Relaxed structures: P6/mmm MgB2(0001) on R3m InSe(0001)

7 cells of MgB2(0001) on 4 of InSe(0001), with [1-540] along [1-210]; the film is strained by −0.9% and −0.9% in the plane and +0.3% along its normal. The learned potential PET-MAD placed the film on the substrate, for up to three pairs of terminations. DFT then relaxed up to 6 Å on each side of the interface, with the rest of the substrate held and the rest of the film rigid, and the same atoms of each slab alone.

The interface (56 B, 24 In, 28 Mg and 24 Se atoms), relaxed in r2SCAN+rVV10:
132
Lattice="8.044 0 0 -4.022 6.9663 0 0 0 50.4" pbc="T T F"
Se 0.005 0.006 7.115
Se 4.027 0.006 7.115
Se -2.006 3.489 7.115
Se 2.016 3.489 7.115
In 0.005 2.328 8.388
In 4.027 2.328 8.388
In -2.006 5.812 8.388
In 2.016 5.812 8.388
In 0 2.322 11.184
In 4.022 2.322 11.184
In -2.011 5.805 11.184
In 2.011 5.805 11.184
Se 0 0 12.454
Se 4.022 0 12.454
Se -2.011 3.483 12.454
Se 2.011 3.483 12.454
Se 0 2.322 15.559
Se 4.022 2.322 15.559
Se -2.011 5.805 15.559
Se 2.011 5.805 15.559
In 2.011 1.161 16.828
In 6.033 1.161 16.828
In 0 4.644 16.828
In 4.022 4.644 16.828
In 2.011 1.161 19.616
In 6.033 1.161 19.616
In 0 4.644 19.616
In 4.022 4.644 19.616
Se 0 2.322 20.887
Se 4.022 2.322 20.887
Se -2.011 5.805 20.887
Se 2.011 5.805 20.887
Se 2.011 1.161 23.991
Se 6.033 1.161 23.991
Se 0 4.644 23.991
Se 4.022 4.644 23.991
In 0.001 0.015 25.298
In 2.006 3.489 25.299
In 6.018 3.483 25.302
In 0.002 6.958 25.301
In 3.987 2.361 27.446
In -2.017 5.902 27.386
In 2.051 5.892 27.442
In -0.023 2.495 27.468
Se 1.744 1.105 29.353
Se 6.046 1.195 29.4
Se 4.319 4.526 29.373
Se 0.044 4.988 29.367
Mg -1.999 5.815 31.192
Mg -0.243 0.839 31.298
Mg 5.447 2.864 31.307
Mg 0.86 6.788 31.306
Mg 2.618 1.851 31.51
Mg 0.306 3.791 31.494
Mg 3.138 4.827 31.497
B 3.163 0.143 32.979
B 1.449 0.5 33.008
B 6.035 1.158 33.009
B 4.347 1.508 32.986
B 0.856 2.132 33.016
B -0.859 2.491 32.987
B 3.755 3.156 33.02
B 2.025 3.502 33.023
B -1.449 4.151 32.986
B 4.911 4.506 33.017
B 1.425 5.151 33.014
B -0.282 5.498 33.011
B 4.323 6.144 32.985
B 2.599 6.508 32.985
Mg -0.28 0.833 34.774
Mg 2.599 1.828 34.777
Mg 5.47 2.83 34.773
Mg 0.289 3.82 34.778
Mg 3.17 4.825 34.778
Mg -2.002 5.814 34.771
Mg 0.869 6.811 34.773
B 3.169 0.174 36.5
B 1.445 0.506 36.5
B 6.042 1.17 36.5
B 4.318 1.501 36.5
B 0.871 2.165 36.5
B -0.853 2.497 36.5
B 3.744 3.16 36.5
B 2.02 3.492 36.5
B -1.428 4.155 36.5
B 4.893 4.487 36.5
B 1.445 5.151 36.5
B -0.278 5.482 36.5
B 4.318 6.146 36.5
B 2.594 6.477 36.5
Mg -0.278 0.838 38.25
Mg 2.594 1.833 38.25
Mg 5.467 2.828 38.25
Mg 0.296 3.824 38.25
Mg 3.169 4.819 38.25
Mg -2.002 5.814 38.25
Mg 0.871 6.809 38.25
B 3.171 0.172 39.96
B 1.447 0.505 39.958
B 6.043 1.167 39.96
B 4.32 1.5 39.958
B 0.872 2.162 39.96
B -0.851 2.496 39.958
B 3.745 3.158 39.96
B 2.022 3.491 39.958
B -1.426 4.153 39.96
B 4.895 4.486 39.958
B 1.447 5.148 39.96
B -0.276 5.481 39.958
B 4.32 6.143 39.96
B 2.596 6.476 39.958
Mg -0.28 0.843 41.707
Mg 2.593 1.838 41.707
Mg 5.466 2.833 41.707
Mg 0.295 3.829 41.707
Mg 3.168 4.824 41.707
Mg -2.003 5.819 41.707
Mg 0.869 6.814 41.707
B 3.172 0.183 43.384
B 1.448 0.515 43.387
B 6.045 1.179 43.384
B 4.321 1.51 43.387
B 0.874 2.174 43.384
B -0.85 2.505 43.387
B 3.747 3.169 43.384
B 2.023 3.5 43.387
B -1.424 4.164 43.384
B 4.895 4.496 43.387
B 1.448 5.159 43.384
B -0.276 5.491 43.387
B 4.321 6.154 43.384
B 2.597 6.486 43.387

The strained slab of P6/mmm MgB2(0001) alone (56 B and 28 Mg atoms), relaxed in r2SCAN+rVV10:
84
Lattice="8.044 0 0 -4.022 6.9663 0 0 0 25.6" pbc="T T F"
Mg -0.28 0.841 6.691
Mg 2.592 1.836 6.691
Mg 5.465 2.831 6.691
Mg 0.294 3.827 6.691
Mg 3.167 4.822 6.691
Mg -2.004 5.817 6.691
Mg 0.869 6.812 6.691
B 3.149 0.158 8.393
B 1.461 0.529 8.393
B 6.022 1.153 8.393
B 4.334 1.524 8.393
B 0.851 2.148 8.393
B -0.837 2.52 8.393
B 3.724 3.143 8.393
B 2.036 3.515 8.393
B -1.448 4.139 8.393
B 4.909 4.51 8.393
B 1.426 5.134 8.393
B -0.262 5.505 8.393
B 4.298 6.129 8.393
B 2.611 6.5 8.393
Mg -0.281 0.841 10.175
Mg 2.592 1.836 10.175
Mg 5.465 2.832 10.175
Mg 0.294 3.827 10.175
Mg 3.167 4.822 10.175
Mg -2.005 5.817 10.175
Mg 0.868 6.812 10.175
B 3.167 0.177 11.908
B 1.443 0.509 11.908
B 6.04 1.173 11.908
B 4.316 1.504 11.908
B 0.868 2.168 11.908
B -0.855 2.5 11.908
B 3.741 3.163 11.908
B 2.018 3.495 11.908
B -1.43 4.158 11.908
B 4.89 4.49 11.908
B 1.443 5.154 11.908
B -0.281 5.485 11.908
B 4.316 6.149 11.908
B 2.592 6.48 11.908
Mg -0.281 0.841 13.659
Mg 2.592 1.836 13.659
Mg 5.465 2.831 13.659
Mg 0.294 3.826 13.659
Mg 3.167 4.822 13.659
Mg -2.005 5.817 13.659
Mg 0.868 6.812 13.659
B 3.168 0.175 15.368
B 1.445 0.508 15.366
B 6.041 1.17 15.368
B 4.318 1.504 15.366
B 0.87 2.165 15.368
B -0.853 2.499 15.366
B 3.743 3.161 15.368
B 2.02 3.494 15.366
B -1.428 4.156 15.368
B 4.892 4.489 15.366
B 1.445 5.151 15.368
B -0.279 5.484 15.366
B 4.318 6.146 15.368
B 2.594 6.479 15.366
Mg -0.282 0.846 17.116
Mg 2.591 1.841 17.116
Mg 5.464 2.837 17.116
Mg 0.293 3.832 17.116
Mg 3.165 4.827 17.116
Mg -2.006 5.822 17.116
Mg 0.867 6.817 17.116
B 3.17 0.186 18.792
B 1.446 0.518 18.796
B 6.043 1.182 18.792
B 4.319 1.513 18.796
B 0.872 2.177 18.792
B -0.853 2.508 18.796
B 3.745 3.172 18.792
B 2.02 3.503 18.796
B -1.427 4.167 18.792
B 4.893 4.499 18.796
B 1.446 5.162 18.792
B -0.278 5.494 18.796
B 4.319 6.157 18.792
B 2.595 6.489 18.796

The interface (56 B, 24 In, 28 Mg and 24 Se atoms), relaxed in r2SCAN+rVV10:
132
Lattice="8.044 0 0 -4.022 6.9663 0 0 0 50.4" pbc="T T F"
Se 0.005 0.006 6.62
Se 4.027 0.006 6.62
Se -2.006 3.489 6.62
Se 2.016 3.489 6.62
In 0.005 2.328 7.894
In 4.027 2.328 7.894
In -2.006 5.812 7.894
In 2.016 5.812 7.894
In 0 2.322 10.689
In 4.022 2.322 10.689
In -2.011 5.805 10.689
In 2.011 5.805 10.689
Se 0 0 11.959
Se 4.022 0 11.959
Se -2.011 3.483 11.959
Se 2.011 3.483 11.959
Se 0 2.322 15.064
Se 4.022 2.322 15.064
Se -2.011 5.805 15.064
Se 2.011 5.805 15.064
In 2.011 1.161 16.334
In 6.033 1.161 16.334
In 0 4.644 16.334
In 4.022 4.644 16.334
In 2.011 1.161 19.121
In 6.033 1.161 19.121
In 0 4.644 19.121
In 4.022 4.644 19.121
Se 0 2.322 20.392
Se 4.022 2.322 20.392
Se -2.011 5.805 20.392
Se 2.011 5.805 20.392
Se 2.011 1.161 23.496
Se 6.033 1.161 23.496
Se 0 4.644 23.496
Se 4.022 4.644 23.496
In -0.001 0.002 24.762
In 4.018 0.002 24.763
In 2.01 3.483 24.763
In 6.031 3.484 24.762
In 4.02 0.001 27.547
In 8.041 0.001 27.547
In -2.01 3.484 27.549
In 2.011 3.485 27.549
Se 2.01 1.161 28.815
Se 6.03 1.159 28.81
Se 0.003 4.646 28.81
Se 4.024 4.646 28.81
B 7.159 0.144 32.038
B 5.384 0.455 32.029
B 1.983 1.141 32.016
B 0.209 1.454 32.039
B 4.85 2.145 32.032
B 3.094 2.455 32.041
B -0.321 3.126 32.037
B 5.966 3.442 32.034
B 2.554 4.122 32.039
B 0.797 4.436 32.026
B -2.606 5.125 32.035
B 3.662 5.438 32.031
B 0.258 6.124 32.038
B -1.502 6.423 32.036
Mg 3.687 0.801 33.76
Mg 6.558 1.797 33.76
Mg 1.387 2.791 33.762
Mg 4.261 3.784 33.76
Mg -0.912 4.781 33.759
Mg 1.96 5.777 33.763
Mg -3.209 6.77 33.762
B 7.115 0.115 35.544
B 5.427 0.493 35.543
B 1.944 1.109 35.538
B 0.255 1.487 35.544
B 4.817 2.106 35.547
B 3.13 2.483 35.546
B -0.356 3.098 35.548
B 2.519 4.095 35.545
B 0.83 4.471 35.543
B -2.652 5.088 35.545
B 3.703 5.468 35.543
B 0.219 6.085 35.544
B -1.466 6.461 35.543
B 6.003 3.478 35.55
Mg 3.686 0.8 37.316
Mg 6.559 1.796 37.316
Mg 1.387 2.791 37.316
Mg 4.26 3.786 37.316
Mg -0.911 4.781 37.316
Mg 1.962 5.776 37.316
Mg -3.209 6.771 37.316
B 7.133 0.137 39.066
B 5.409 0.469 39.066
B 1.962 1.132 39.066
B 0.238 1.464 39.066
B 4.835 2.127 39.066
B 3.111 2.459 39.066
B -0.336 3.123 39.066
B 5.984 3.454 39.066
B 2.536 4.118 39.066
B 0.813 4.449 39.066
B -2.635 5.113 39.066
B 3.686 5.445 39.066
B 0.238 6.108 39.066
B -1.485 6.44 39.066
Mg 3.685 0.804 40.759
Mg 6.558 1.799 40.759
Mg 1.387 2.794 40.759
Mg 4.26 3.789 40.759
Mg -0.911 4.784 40.759
Mg 1.961 5.78 40.759
Mg -3.21 6.775 40.759
B 7.134 0.138 42.498
B 5.41 0.47 42.499
B 1.963 1.133 42.498
B 0.239 1.465 42.499
B 4.836 2.128 42.498
B 3.112 2.46 42.499
B -0.336 3.123 42.498
B 5.984 3.455 42.499
B 2.537 4.118 42.498
B 0.813 4.451 42.499
B -2.634 5.113 42.498
B 3.686 5.446 42.499
B 0.239 6.109 42.498
B -1.485 6.441 42.499
Mg 3.687 0.802 44.168
Mg 6.56 1.797 44.168
Mg 1.389 2.793 44.168
Mg 4.261 3.788 44.168
Mg -0.91 4.783 44.168
Mg 1.963 5.778 44.168
Mg -3.208 6.773 44.168

The strained slab of P6/mmm MgB2(0001) alone (56 B and 28 Mg atoms), relaxed in r2SCAN+rVV10:
84
Lattice="8.044 0 0 -4.022 6.9663 0 0 0 25.6" pbc="T T F"
B 7.152 0.141 6.667
B 5.384 0.454 6.666
B 1.984 1.136 6.666
B 0.214 1.448 6.666
B 4.855 2.132 6.666
B 3.086 2.446 6.666
B -0.316 3.124 6.666
B 5.959 3.439 6.666
B 2.556 4.122 6.666
B 0.786 4.434 6.667
B -2.615 5.116 6.666
B 3.661 5.429 6.667
B 0.257 6.112 6.667
B -1.509 6.424 6.668
Mg 3.683 0.795 8.383
Mg 6.556 1.79 8.383
Mg 1.385 2.785 8.383
Mg 4.258 3.781 8.383
Mg -0.914 4.775 8.383
Mg 1.959 5.771 8.383
Mg -3.212 6.766 8.383
B 7.111 0.109 10.172
B 5.423 0.488 10.172
B 1.941 1.104 10.172
B 0.254 1.481 10.172
B 4.814 2.101 10.172
B 3.126 2.477 10.172
B -0.357 3.093 10.172
B 6 3.473 10.172
B 2.516 4.09 10.172
B 0.827 4.467 10.172
B -2.656 5.085 10.172
B 3.701 5.464 10.172
B 0.218 6.08 10.172
B -1.47 6.457 10.172
Mg 3.683 0.796 11.944
Mg 6.556 1.791 11.944
Mg 1.385 2.786 11.944
Mg 4.258 3.781 11.944
Mg -0.914 4.776 11.944
Mg 1.959 5.771 11.944
Mg -3.212 6.767 11.944
B 7.13 0.132 13.694
B 5.407 0.464 13.694
B 1.959 1.127 13.694
B 0.235 1.459 13.694
B 4.832 2.123 13.694
B 3.108 2.454 13.694
B -0.339 3.118 13.694
B 5.981 3.449 13.694
B 2.534 4.113 13.694
B 0.81 4.445 13.694
B -2.637 5.108 13.694
B 3.683 5.44 13.694
B 0.236 6.103 13.694
B -1.488 6.435 13.694
Mg 3.682 0.799 15.387
Mg 6.555 1.794 15.387
Mg 1.384 2.789 15.387
Mg 4.257 3.784 15.387
Mg -0.914 4.78 15.387
Mg 1.959 5.775 15.387
Mg -3.212 6.77 15.387
B 7.131 0.133 17.127
B 5.407 0.465 17.128
B 1.96 1.128 17.127
B 0.236 1.46 17.128
B 4.833 2.123 17.127
B 3.109 2.455 17.128
B -0.338 3.118 17.127
B 5.982 3.451 17.128
B 2.534 4.113 17.127
B 0.811 4.446 17.128
B -2.637 5.109 17.127
B 3.683 5.441 17.128
B 0.236 6.104 17.127
B -1.488 6.436 17.128
Mg 3.684 0.797 18.797
Mg 6.557 1.793 18.797
Mg 1.386 2.788 18.797
Mg 4.259 3.783 18.797
Mg -0.912 4.778 18.797
Mg 1.96 5.773 18.797
Mg -3.211 6.769 18.797
